Relaxed structures: I-42d ZnGeP2(101) on Fd-3m Ge(110)

2 cells of ZnGeP2(101) on 3 of Ge(110), with [010] along [001]; the film is strained by +4.2% and +0.2% in the plane and −1.5% along its normal. The learned potential PET-MAD placed the film on the substrate, for up to three pairs of terminations. DFT then relaxed up to 6 Å on each side of the interface, with the rest of the substrate held and the rest of the film rigid, and the same atoms of each slab alone.

The interface (86 Ge, 6 H, 40 P and 20 Zn atoms), relaxed in r2SCAN+rVV10:
152
Lattice="0 5.658 0 -12.0024 0 0 0 0 60.48" pbc="T T F"
H -11.991 1.942 7.267
H -7.991 1.942 7.267
H -3.99 1.942 7.267
H -10.001 5.136 7.263
H -6 5.136 7.263
H -1.999 5.136 7.263
Ge -11.999 2.852 8.509
Ge -7.998 2.852 8.509
Ge -3.997 2.852 8.509
Ge -9.998 4.229 8.508
Ge -5.997 4.229 8.508
Ge -1.997 4.229 8.508
Ge -9.998 0.001 10.48
Ge -5.998 0.001 10.48
Ge -1.997 0.001 10.48
Ge -11.998 1.418 10.48
Ge -7.998 1.418 10.48
Ge -3.997 1.418 10.48
Ge -12.001 2.829 12.482
Ge -8 2.829 12.482
Ge -3.999 2.829 12.482
Ge -9.999 4.246 12.482
Ge -5.999 4.246 12.482
Ge -1.998 4.246 12.482
Ge -10.002 0 14.483
Ge -6.001 0 14.483
Ge -2 0 14.483
Ge -8.002 1.415 14.483
Ge -4.001 1.415 14.483
Ge 0 1.415 14.483
Ge -8.002 2.829 16.483
Ge -4.001 2.829 16.483
Ge 0 2.829 16.483
Ge -10.002 4.244 16.483
Ge -6.001 4.244 16.483
Ge -2 4.244 16.483
Ge -10.002 0 18.484
Ge -6.001 0 18.484
Ge -2 0 18.484
Ge -8.002 1.415 18.484
Ge -4.001 1.415 18.484
Ge 0 1.415 18.484
Ge -8.002 2.829 20.484
Ge -4.001 2.829 20.484
Ge 0 2.829 20.484
Ge -10.002 4.244 20.484
Ge -6.001 4.244 20.484
Ge -2 4.244 20.484
Ge -10.002 0 22.485
Ge -6.001 0 22.485
Ge -2 0 22.485
Ge -8.002 1.415 22.485
Ge -4.001 1.415 22.485
Ge 0 1.415 22.485
Ge -2.01 4.203 24.43
Ge -11.988 2.812 24.538
Ge -7.986 2.822 24.527
Ge -4.031 2.827 24.451
Ge -9.982 4.234 24.467
Ge -6.01 4.26 24.517
Ge -9.927 0.001 26.438
Ge -2.051 5.656 26.357
Ge -0.008 1.302 26.528
Ge -4.032 1.463 26.459
Ge -7.949 1.437 26.592
Ge -5.995 5.655 26.56
Ge -2.081 4.216 28.286
Ge -0.003 2.874 28.418
Ge -9.981 4.253 28.393
Ge -4.02 2.77 28.513
Ge -5.971 4.259 28.631
Ge -7.989 2.796 28.7
P -1.747 0.129 29.925
Zn -3.752 1.281 30.341
Zn -10.339 4.726 30.631
P -5.729 5.647 30.647
P -11.789 2.908 30.913
Ge -7.588 1.538 31.043
Ge -1.589 4.279 31.593
P -3.388 2.867 32.094
P -9.274 0.278 32.163
Ge -5.219 4.228 32.528
Ge -11.229 1.439 32.672
P -6.997 2.801 33.012
P -0.972 0.017 33.351
Zn -8.747 4.229 33.789
Zn -2.838 1.405 33.855
P -10.608 2.867 34.417
P -4.654 5.626 34.359
Zn -6.427 1.454 34.943
Zn -0.389 4.234 35.084
P -8.23 0.031 35.608
P -2.229 2.86 35.608
Ge -10.027 1.438 36.189
Ge -4.026 4.267 36.189
P -11.837 0.071 36.787
P -5.836 2.9 36.787
Ge -1.65 1.436 37.376
Ge -7.652 4.265 37.376
P -3.444 0.031 37.96
P -9.445 2.86 37.96
Zn -5.268 1.434 38.57
Zn -11.269 4.263 38.57
P -1.071 2.82 39.167
P -7.072 5.649 39.167
Zn -8.872 1.435 39.771
Zn -2.87 4.264 39.771
P -10.697 0.031 40.378
P -4.696 2.86 40.378
Ge -0.491 1.438 40.958
Ge -6.492 4.267 40.958
P -2.301 0.071 41.557
P -8.302 2.9 41.557
Ge -4.117 1.436 42.146
Ge -10.118 4.265 42.146
P -5.91 0.031 42.73
P -11.911 2.86 42.73
Zn -7.734 1.434 43.339
Zn -1.733 4.263 43.339
P -3.537 2.82 43.937
P -9.538 5.649 43.937
Zn -11.338 1.435 44.54
Zn -5.337 4.264 44.54
P -1.161 0.031 45.147
P -7.162 2.86 45.147
Ge -2.957 1.438 45.728
Ge -8.958 4.267 45.728
P -4.768 0.071 46.326
P -10.769 2.9 46.326
Ge -6.583 1.436 46.915
Ge -0.582 4.265 46.915
P -8.377 0.031 47.499
P -2.375 2.86 47.499
Zn -10.226 1.357 48.046
Zn -4.205 4.277 48.109
P -5.976 2.858 48.713
P -0.005 5.595 48.747
Zn -1.818 1.41 49.285
Zn -7.753 4.348 49.361
P -9.582 2.787 49.745
P -3.614 0.028 49.899
Ge -11.353 4.081 50.45
Ge -5.282 1.588 50.574
P -1.219 2.763 51.147
P -7.177 0.329 51.156
Ge -9.114 1.611 51.691
Ge -2.895 4.432 51.801
Zn -1.121 0.581 52.321
P -10.513 5.239 52.347
P -4.758 2.946 52.445
Zn -6.865 4.09 52.462
P -9.12 3.55 53.216

The strained slab of I-42d ZnGeP2(101) alone (20 Ge, 40 P and 20 Zn atoms), relaxed in r2SCAN+rVV10:
80
Lattice="0 5.658 0 -12.0024 0 0 0 0 38.4" pbc="T T F"
P -1.491 0.71 7.54
P -5.845 0.116 8.287
Zn -3.736 1.243 8.311
P -0.108 2.392 8.422
Zn -9.476 3.391 8.433
Ge -7.697 1.582 8.972
Ge -1.5 4.441 9.074
P -3.419 3.147 9.593
P -9.374 5.573 9.591
Ge -5.311 4.41 10.163
Ge -11.241 1.221 10.309
P -6.963 2.85 10.856
P -1.007 5.594 11.02
Zn -2.835 1.503 11.398
Zn -8.768 4.236 11.466
P -4.614 0.009 12.028
P -10.577 2.743 11.99
Zn -6.386 1.432 12.651
Zn -0.351 4.158 12.72
P -8.219 0.013 13.255
P -2.218 2.842 13.255
Ge -10.015 1.421 13.835
Ge -4.014 4.25 13.835
P -11.826 0.054 14.434
P -5.824 2.883 14.434
Ge -1.639 1.419 15.023
Ge -7.64 4.248 15.023
P -3.432 0.013 15.607
P -9.433 2.842 15.607
Zn -5.256 1.417 16.216
Zn -11.258 4.245 16.216
P -1.059 2.803 16.814
P -7.06 5.632 16.814
Zn -8.86 1.418 17.417
Zn -2.859 4.247 17.417
P -10.685 0.013 18.025
P -4.684 2.842 18.025
Ge -0.479 1.421 18.605
Ge -6.48 4.25 18.605
P -2.29 0.054 19.203
P -8.291 2.883 19.203
Ge -4.105 1.419 19.792
Ge -10.106 4.248 19.792
P -5.899 0.013 20.377
P -11.9 2.842 20.377
Zn -7.723 1.417 20.986
Zn -1.721 4.245 20.986
P -3.526 2.803 21.584
P -9.527 5.632 21.584
Zn -11.326 1.418 22.187
Zn -5.325 4.247 22.187
P -1.149 0.013 22.794
P -7.151 2.842 22.794
Ge -2.946 1.421 23.374
Ge -8.947 4.25 23.374
P -4.756 0.054 23.973
P -10.757 2.883 23.973
Ge -6.571 1.419 24.562
Ge -0.57 4.248 24.562
P -8.365 0.013 25.146
P -2.364 2.842 25.146
Zn -10.215 1.34 25.693
Zn -4.194 4.26 25.755
P -5.965 2.841 26.36
P -11.996 5.578 26.394
Zn -1.806 1.393 26.932
Zn -7.742 4.331 27.008
P -9.57 2.77 27.392
P -3.603 0.011 27.546
Ge -11.341 4.064 28.097
Ge -5.271 1.571 28.221
P -7.165 0.312 28.803
P -1.208 2.746 28.794
Ge -9.102 1.594 29.338
Ge -2.883 4.415 29.448
Zn -1.109 0.564 29.968
P -10.501 5.222 29.993
P -4.746 2.928 30.092
Zn -6.853 4.073 30.109
P -9.109 3.533 30.863

The interface (86 Ge, 6 H, 40 P and 20 Zn atoms), relaxed in r2SCAN+rVV10:
152
Lattice="0 5.658 0 -12.0024 0 0 0 0 60.48" pbc="T T F"
H -11.991 1.942 7.089
H -7.991 1.942 7.089
H -3.99 1.942 7.089
H -10.001 5.136 7.085
H -6 5.136 7.085
H -1.999 5.136 7.085
Ge -11.999 2.852 8.331
Ge -7.998 2.852 8.331
Ge -3.997 2.852 8.331
Ge -9.998 4.229 8.331
Ge -5.997 4.229 8.331
Ge -1.997 4.229 8.331
Ge -9.998 0.001 10.302
Ge -5.998 0.001 10.302
Ge -1.997 0.001 10.302
Ge -11.998 1.418 10.302
Ge -7.998 1.418 10.302
Ge -3.997 1.418 10.302
Ge -12.001 2.829 12.305
Ge -8 2.829 12.305
Ge -3.999 2.829 12.305
Ge -9.999 4.246 12.304
Ge -5.999 4.246 12.304
Ge -1.998 4.246 12.304
Ge -10.002 0 14.305
Ge -6.001 0 14.305
Ge -2 0 14.305
Ge -8.002 1.415 14.305
Ge -4.001 1.415 14.305
Ge 0 1.415 14.305
Ge -8.002 2.829 16.305
Ge -4.001 2.829 16.305
Ge 0 2.829 16.305
Ge -10.002 4.244 16.305
Ge -6.001 4.244 16.305
Ge -2 4.244 16.305
Ge -10.002 0 18.306
Ge -6.001 0 18.306
Ge -2 0 18.306
Ge -8.002 1.415 18.306
Ge -4.001 1.415 18.306
Ge 0 1.415 18.306
Ge -8.002 2.829 20.306
Ge -4.001 2.829 20.306
Ge 0 2.829 20.306
Ge -10.002 4.244 20.306
Ge -6.001 4.244 20.306
Ge -2 4.244 20.306
Ge -10.002 0 22.307
Ge -6.001 0 22.307
Ge -2 0 22.307
Ge -8.002 1.415 22.307
Ge -4.001 1.415 22.307
Ge 0 1.415 22.307
Ge -8.005 2.833 24.345
Ge -4.047 2.839 24.267
Ge -9.999 4.247 24.294
Ge -2.025 4.214 24.253
Ge -6.027 4.269 24.34
Ge -0.001 2.823 24.356
Ge -2.079 0.023 26.171
Ge -9.961 0.023 26.263
Ge -4.06 1.488 26.277
Ge -6.023 0.023 26.374
Ge -0.038 1.328 26.352
Ge -7.981 1.459 26.411
Ge -2.123 4.255 28.104
Ge -0.049 2.912 28.236
Ge -10.014 4.275 28.216
Ge -4.059 2.807 28.326
Ge -6.012 4.297 28.447
Ge -8.027 2.832 28.512
P -1.806 0.177 29.741
Zn -3.815 1.327 30.16
Zn -10.424 4.778 30.444
P -5.799 0.039 30.46
P -11.877 2.962 30.734
Ge -7.662 1.588 30.854
Ge -1.676 4.332 31.413
P -3.478 2.926 31.911
P -9.363 0.34 31.972
Ge -5.307 4.287 32.345
Ge -11.315 1.501 32.49
P -7.089 2.864 32.821
P -1.062 0.081 33.164
Zn -8.841 4.294 33.6
Zn -2.933 1.467 33.673
P -4.751 0.032 34.173
P -10.702 2.933 34.233
Zn -6.524 1.524 34.756
Zn -0.484 4.301 34.9
P -8.325 0.096 35.423
P -2.324 2.925 35.423
Ge -10.121 1.503 36.004
Ge -4.12 4.332 36.004
P -11.931 0.137 36.602
P -5.93 2.966 36.602
Ge -1.744 1.502 37.191
Ge -7.746 4.331 37.191
P -3.538 0.096 37.775
P -9.539 2.925 37.775
Zn -5.362 1.5 38.385
Zn -11.363 4.329 38.385
P -7.166 0.057 38.983
P -1.165 2.886 38.983
Zn -8.966 1.501 39.586
Zn -2.965 4.33 39.586
P -10.791 0.096 40.193
P -4.79 2.925 40.193
Ge -0.585 1.503 40.773
Ge -6.586 4.332 40.773
P -2.395 0.137 41.372
P -8.397 2.966 41.372
Ge -4.211 1.502 41.961
Ge -10.212 4.331 41.961
P -6.004 0.096 42.545
P -0.003 2.925 42.545
Zn -7.828 1.5 43.154
Zn -1.827 4.329 43.154
P -9.633 0.057 43.752
P -3.631 2.886 43.752
Zn -11.432 1.501 44.355
Zn -5.431 4.33 44.355
P -1.255 0.096 44.962
P -7.256 2.925 44.962
Ge -3.051 1.503 45.543
Ge -9.053 4.332 45.543
P -4.862 0.137 46.141
P -10.863 2.966 46.141
Ge -6.677 1.502 46.73
Ge -0.676 4.331 46.73
P -8.471 0.096 47.314
P -2.47 2.925 47.314
Zn -10.288 1.507 47.923
Zn -4.306 4.31 47.892
P -0.077 0.067 48.501
P -6.093 2.862 48.53
Zn -7.902 4.317 49.119
Zn -1.808 1.548 49.167
P -3.679 0.147 49.668
P -9.734 2.926 49.707
Ge -5.516 1.461 50.339
Ge -11.526 4.369 50.317
P -7.333 0.121 50.917
Ge -3.216 4.038 51.025
P -1.247 2.954 51.082
Ge -9.162 1.522 51.523
P -11.068 0.219 52.091
P -4.792 2.804 52.132
Zn -6.849 3.924 52.283
Zn -9.802 4.268 52.992
P -8.42 2.607 53.447

The strained slab of I-42d ZnGeP2(101) alone (20 Ge, 40 P and 20 Zn atoms), relaxed in r2SCAN+rVV10:
80
Lattice="0 5.658 0 -12.0024 0 0 0 0 38.4" pbc="T T F"
P -2.156 5.164 7.114
Zn -0.769 1.174 7.545
Zn -3.699 0.828 8.306
P -5.759 5.375 8.449
P -11.519 2.781 8.483
Ge -1.411 4.093 9.041
P -9.326 5.531 9.492
Ge -7.345 0.933 9.574
P -3.23 2.69 9.647
Ge -5.041 4.032 10.229
Ge -11.062 1.279 10.254
P -6.893 2.732 10.882
P -0.846 5.493 10.862
Zn -2.668 1.232 11.449
Zn -8.762 4.121 11.398
P -4.482 5.435 12.029
P -10.501 2.641 12.059
Zn -6.274 1.221 12.672
Zn -0.289 4.077 12.653
P -2.108 2.667 13.253
P -8.109 5.496 13.253
Ge -9.906 1.245 13.833
Ge -3.904 4.074 13.833
P -5.715 2.708 14.431
P -11.716 5.537 14.431
Ge -1.529 1.244 15.021
Ge -7.53 4.073 15.021
P -9.324 2.667 15.605
P -3.323 5.496 15.605
Zn -5.147 1.242 16.214
Zn -11.148 4.071 16.214
P -0.95 2.628 16.812
P -6.951 5.457 16.812
Zn -8.751 1.243 17.415
Zn -2.749 4.072 17.415
P -4.575 2.667 18.022
P -10.576 5.496 18.022
Ge -0.37 1.245 18.602
Ge -6.371 4.074 18.602
P -8.181 2.708 19.201
P -2.18 5.537 19.201
Ge -3.996 1.244 19.79
Ge -9.997 4.073 19.79
P -11.79 2.667 20.374
P -5.789 5.496 20.374
Zn -7.613 1.242 20.983
Zn -1.612 4.071 20.983
P -3.416 2.628 21.581
P -9.417 5.457 21.581
Zn -11.217 1.243 22.184
Zn -5.216 4.072 22.184
P -7.041 2.667 22.792
P -1.04 5.496 22.792
Ge -2.836 1.245 23.372
Ge -8.837 4.074 23.372
P -10.648 2.708 23.97
P -4.646 5.537 23.97
Ge -6.462 1.244 24.559
Ge -0.461 4.073 24.559
P -2.254 2.667 25.143
P -8.255 5.496 25.143
Zn -4.09 4.052 25.721
Zn -10.073 1.249 25.752
P -11.864 5.467 26.33
P -5.878 2.604 26.36
Zn -7.686 4.059 26.948
Zn -1.593 1.29 26.997
P -9.518 2.668 27.536
P -3.464 5.547 27.498
Ge -11.311 4.111 28.146
Ge -5.301 1.203 28.168
P -7.118 5.521 28.746
P -1.032 2.696 28.911
Ge -3.001 3.78 28.854
Ge -8.947 1.264 29.353
P -10.852 5.619 29.921
P -4.577 2.546 29.962
Zn -6.633 3.666 30.112
Zn -9.587 4.01 30.822
P -8.205 2.349 31.276
